Relaxed surfaces of WTi4Sc3N8 (R-3m)

Miller indices refer to the conventional cell with roughly a = 6.1 Å, c = 15.0 Å. A slab's termination, or an adsorbate's site, needn't be the most stable one. Unless it was free, the lattice is the bulk crystal's, which may come from another functional.

A (01-12) slab (16 N, 6 Sc, 8 Ti and 2 W atoms), relaxed in RPBE with the first 16 atoms held:
32
Lattice="6.167 0 0 0 6.1849 0 0 0 21.5246" pbc="T T F"
N 0 3.065 9.631
N 0 0.077 9.656
N 3.084 0.081 9.708
Ti 1.542 1.573 9.669
Ti 4.625 1.573 9.669
N 3.084 3.069 9.683
Sc 1.542 4.666 9.669
Sc 4.625 4.666 9.669
N 1.576 1.566 11.817
N 4.591 1.566 11.817
W 0 0.036 11.853
Ti 3.084 0.036 11.853
Sc 0 3.128 11.853
Ti 3.084 3.128 11.853
N 1.576 4.69 11.889
N 4.591 4.69 11.889
N 1.515 1.569 7.422
N 4.652 1.569 7.422
N 1.534 4.555 7.42
N 4.633 4.555 7.42
Sc 3.084 6.152 7.474
Ti 0 0.158 7.642
Ti 0 3.109 7.619
W 3.084 2.999 7.676
Ti 1.522 4.724 13.875
Ti 4.646 4.724 13.875
Sc 1.541 1.595 14.009
Sc 4.627 1.595 14.009
N 3.084 3.207 13.984
N 3.084 6.167 14.046
N 0 0.009 14.094
N 0 3.237 14.089

A (01-12) slab (16 N, 6 Sc, 8 Ti and 2 W atoms), relaxed in RPBE with the first 16 atoms held:
32
Lattice="6.167 0 0 0 6.1849 0 0 0 21.5246" pbc="T T F"
N 1.515 1.569 6.172
N 4.652 1.569 6.172
N 1.534 4.555 6.17
N 4.633 4.555 6.17
Sc 3.084 6.152 6.224
Ti 0 0.158 6.392
W 3.084 2.999 6.426
Ti 0 3.109 6.369
N 0 0.077 8.406
Ti 1.542 1.573 8.419
Ti 4.625 1.573 8.419
N 0 3.065 8.381
N 3.084 3.069 8.433
Sc 1.542 4.666 8.419
Sc 4.625 4.666 8.419
N 3.084 0.081 8.458
Ti 3.084 0.053 10.582
N 1.561 1.526 10.621
N 4.606 1.526 10.621
Sc 0 3.065 10.588
Ti 3.084 3.117 10.595
N 1.585 4.652 10.626
N 4.582 4.652 10.626
W 0 6.136 10.746
Ti 1.507 4.706 12.627
Ti 4.66 4.706 12.627
N 3.084 3.178 12.734
Sc 1.541 1.572 12.796
Sc 4.626 1.572 12.796
N 0 3.208 12.839
N 3.084 6.141 12.787
N 0 6.166 12.953

A (01-12) slab (16 N, 6 Sc, 8 Ti and 2 W atoms), relaxed in RPBE with the first 16 atoms held:
32
Lattice="6.167 0 0 0 6.1849 0 0 0 21.5246" pbc="T T F"
N 0 0.009 6.181
N 0 3.237 6.186
N 3.084 6.167 6.228
Sc 1.541 1.595 6.266
Sc 4.627 1.595 6.266
N 3.084 3.207 6.291
Ti 1.522 4.724 6.4
Ti 4.646 4.724 6.4
W 0 0.036 8.422
Ti 3.084 0.036 8.422
Sc 0 3.128 8.422
Ti 3.084 3.128 8.422
N 1.576 4.69 8.386
N 4.591 4.69 8.386
N 1.576 1.566 8.458
N 4.591 1.566 8.458
N 3.084 3.12 10.547
N 3.084 0.09 10.64
Sc 1.545 4.715 10.577
Sc 4.623 4.715 10.577
N 0 0.135 10.656
Ti 1.6 1.616 10.673
Ti 4.567 1.616 10.673
N 0 3.103 10.677
Ti 0 0.194 12.649
W 3.084 2.999 12.589
Ti 0 3.171 12.662
Sc 3.084 6.15 12.844
N 1.51 1.593 12.88
N 4.657 1.593 12.88
N 1.521 4.591 12.851
N 4.646 4.591 12.851

A (01-12) slab with CO added as an adsorbate (1 C, 16 N, 1 O, 6 Sc, 8 Ti and 2 W atoms), relaxed in RPBE with the first 16 atoms held:
34
Lattice="6.167 0 0 0 6.1849 0 0 0 21.5246" pbc="T T F"
N 0 0.009 6.181
N 0 3.237 6.186
N 3.084 6.167 6.228
Sc 1.541 1.595 6.266
Sc 4.627 1.595 6.266
N 3.084 3.207 6.291
Ti 1.522 4.724 6.4
Ti 4.646 4.724 6.4
W 0 0.036 8.422
Ti 3.084 0.036 8.422
Sc 0 3.128 8.422
Ti 3.084 3.128 8.422
N 1.576 4.69 8.386
N 4.591 4.69 8.386
N 1.576 1.566 8.458
N 4.591 1.566 8.458
N 3.084 3.085 10.543
N 0 0.124 10.645
Sc 1.562 4.691 10.607
Sc 4.605 4.691 10.608
N 3.083 0.101 10.67
Ti 1.608 1.614 10.682
Ti 4.559 1.614 10.683
N 0.001 3.099 10.7
Ti 6.165 0.103 12.639
Ti 0.005 3.167 12.685
N 1.465 1.561 12.802
N 4.701 1.559 12.801
W 3.085 3.039 12.828
N 1.467 4.658 12.819
N 4.7 4.659 12.819
Sc 3.082 6.173 12.885
C 3.091 2.985 14.814
O 3.1 2.923 15.988
